Relaxed structures: Fm-3m NaBr(100) on Fm-3m RbH(100)

5 cells of NaBr(100) on 5 of RbH(100), with [03-1] along [01-3]; the film is strained by +1.2% and +1.2% in the plane and −0.2% along its normal. The learned potential PET-MAD placed the film on the substrate, for up to three pairs of terminations. DFT then relaxed up to 6 Å on each side of the interface, with the rest of the substrate held and the rest of the film rigid, and the same atoms of each slab alone.

The interface (35 Br, 35 H, 35 Na and 35 Rb atoms), relaxed in r2SCAN+rVV10:
140
Lattice="4.2148 8.4297 0 -8.4297 4.2148 0 0 0 53.76" pbc="T T F"
Rb -4.216 4.213 7.387
Rb -0.001 4.213 7.387
Rb -4.216 8.428 7.387
Rb -0.001 8.428 7.387
Rb 4.214 8.428 7.387
H -2.113 2.103 7.461
H -6.328 6.318 7.461
H -2.113 6.318 7.461
H 2.102 6.318 7.461
H -2.113 10.533 7.461
H -0.002 0.002 10.352
Rb -2.098 2.116 10.367
H -4.217 4.217 10.352
H -0.002 4.217 10.352
Rb -6.313 6.33 10.367
Rb -2.098 6.331 10.367
Rb 2.117 6.331 10.367
H -4.217 8.431 10.352
H -0.002 8.431 10.352
Rb -2.098 10.545 10.367
Rb 0 0 13.347
H -2.107 2.107 13.347
Rb -4.215 4.215 13.347
Rb 0 4.215 13.347
H -6.322 6.322 13.347
H -2.107 6.322 13.347
H 2.107 6.322 13.347
Rb -4.215 8.43 13.347
Rb 0 8.43 13.347
H -2.107 10.537 13.347
H 0 0 16.327
Rb -2.107 2.107 16.327
H -4.215 4.215 16.327
H 0 4.215 16.327
Rb -6.322 6.322 16.327
Rb -2.107 6.322 16.327
Rb 2.107 6.322 16.327
H -4.215 8.43 16.327
H 0 8.43 16.327
Rb -2.107 10.537 16.327
Rb 0 0 19.307
H -2.107 2.107 19.307
Rb -4.215 4.215 19.307
Rb 0 4.215 19.307
H -6.322 6.322 19.307
H -2.107 6.322 19.307
H 2.107 6.322 19.307
Rb -4.215 8.43 19.307
Rb 0 8.43 19.307
H -2.107 10.537 19.307
H 0.012 4.201 22.226
Rb -2.076 2.09 22.257
H -4.245 4.166 22.329
Rb -6.306 6.334 22.264
Rb -2.106 6.287 22.253
Rb 2.091 6.319 22.259
H -4.173 8.455 22.332
H -0.027 8.453 22.324
Rb -2.098 10.523 22.27
H -4.167 12.596 22.337
H -2.053 2.075 25.134
H -2.104 6.253 25.12
H 2.073 6.313 25.144
Rb 0.011 4.188 25.172
H -6.295 6.342 25.159
Rb -4.231 4.216 25.291
Rb -4.174 8.386 25.297
Rb 0.037 8.429 25.287
Rb -4.224 12.588 25.299
H -2.087 10.491 25.86
Na -2.07 10.433 28.172
Br -5.843 4.941 28.637
Br -2.506 7.466 28.625
Br 0.886 9.975 28.63
Br -5.018 10.852 28.629
Br 0.038 4.093 28.693
Na -0.407 1.169 28.829
Na -2.884 4.537 28.821
Na 0.491 7.018 28.804
Na -5.466 7.854 28.811
Na -5.865 4.891 31.596
Na -2.482 7.509 31.587
Na 0.838 9.996 31.592
Br -2.067 10.415 31.597
Na -4.974 10.827 31.59
Br -0.395 1.15 31.671
Na 0.042 4.093 31.652
Br -2.901 4.526 31.668
Br 0.476 7.033 31.662
Br -5.447 7.871 31.665
Na -0.381 1.141 34.574
Br 0.041 4.092 34.574
Na -2.91 4.513 34.574
Br -5.86 4.935 34.574
Na 0.462 7.042 34.574
Br -2.488 7.464 34.574
Na -5.439 7.885 34.574
Br 0.884 9.993 34.574
Na -2.067 10.414 34.574
Br -5.017 10.836 34.574
Br -0.381 1.141 37.512
Na 0.041 4.092 37.512
Br -2.91 4.513 37.512
Na -5.86 4.935 37.512
Br 0.462 7.042 37.512
Na -2.488 7.464 37.512
Br -5.439 7.885 37.512
Na 0.884 9.993 37.512
Br -2.067 10.414 37.512
Na -5.017 10.836 37.512
Na -0.381 1.141 40.45
Br 0.041 4.092 40.45
Na -2.91 4.513 40.45
Br -5.86 4.935 40.45
Na 0.462 7.042 40.45
Br -2.488 7.464 40.45
Na -5.439 7.885 40.45
Br 0.884 9.993 40.45
Na -2.067 10.414 40.45
Br -5.017 10.836 40.45
Br -0.379 1.139 43.373
Na 0.053 4.096 43.408
Br -2.908 4.511 43.373
Na -5.848 4.939 43.408
Br 0.464 7.04 43.373
Na -2.476 7.468 43.408
Br -5.437 7.883 43.373
Na 0.896 9.997 43.408
Br -2.065 10.412 43.373
Na -5.005 10.84 43.408
Na -0.375 1.14 46.26
Na -2.904 4.512 46.26
Na 0.468 7.041 46.26
Na -5.433 7.884 46.26
Na -2.061 10.413 46.26
Br 0.045 4.088 46.385
Br -5.855 4.931 46.385
Br -2.484 7.46 46.385
Br 0.888 9.988 46.385
Br -5.013 10.831 46.385

The strained slab of Fm-3m NaBr(100) alone (35 Br and 35 Na atoms), relaxed in r2SCAN+rVV10:
70
Lattice="4.2148 8.4297 0 -8.4297 4.2148 0 0 0 32" pbc="T T F"
Br 0.043 4.082 7.126
Br -5.858 4.925 7.126
Br -2.486 7.454 7.126
Br 0.886 9.983 7.126
Br -5.015 10.826 7.126
Na -0.378 1.133 7.25
Na -2.907 4.505 7.25
Na 0.465 7.034 7.25
Na -5.436 7.877 7.25
Na -2.064 10.406 7.25
Br -0.383 1.133 10.14
Na 0.04 4.084 10.106
Br -2.911 4.504 10.14
Na -5.861 4.926 10.106
Br 0.46 7.033 10.14
Na -2.489 7.455 10.106
Br -5.44 7.876 10.14
Na 0.883 9.984 10.106
Br -2.068 10.405 10.14
Na -5.018 10.827 10.106
Na -0.385 1.134 13.062
Br 0.036 4.085 13.062
Na -2.914 4.506 13.062
Br -5.864 4.928 13.062
Na 0.458 7.035 13.062
Br -2.492 7.457 13.062
Na -5.443 7.878 13.062
Br 0.879 9.986 13.062
Na -2.071 10.407 13.062
Br -5.021 10.828 13.062
Br -0.385 1.134 16.001
Na 0.036 4.085 16.001
Br -2.914 4.506 16.001
Na -5.864 4.928 16.001
Br 0.458 7.035 16.001
Na -2.492 7.457 16.001
Br -5.443 7.878 16.001
Na 0.879 9.986 16.001
Br -2.071 10.407 16.001
Na -5.021 10.828 16.001
Na -0.385 1.134 18.939
Br 0.036 4.085 18.939
Na -2.914 4.506 18.939
Br -5.864 4.928 18.939
Na 0.458 7.035 18.939
Br -2.492 7.457 18.939
Na -5.443 7.878 18.939
Br 0.879 9.986 18.939
Na -2.071 10.407 18.939
Br -5.021 10.828 18.939
Br -0.383 1.132 21.862
Na 0.049 4.089 21.897
Br -2.912 4.504 21.862
Na -5.852 4.932 21.897
Br 0.46 7.033 21.862
Na -2.48 7.461 21.897
Br -5.441 7.876 21.862
Na 0.892 9.99 21.897
Br -2.069 10.405 21.862
Na -5.009 10.833 21.897
Na -0.379 1.133 24.749
Na -2.908 4.505 24.749
Na 0.464 7.034 24.749
Na -5.437 7.877 24.749
Na -2.065 10.406 24.749
Br 0.041 4.08 24.874
Br -5.86 4.923 24.874
Br -2.488 7.452 24.874
Br 0.884 9.981 24.874
Br -5.017 10.824 24.874
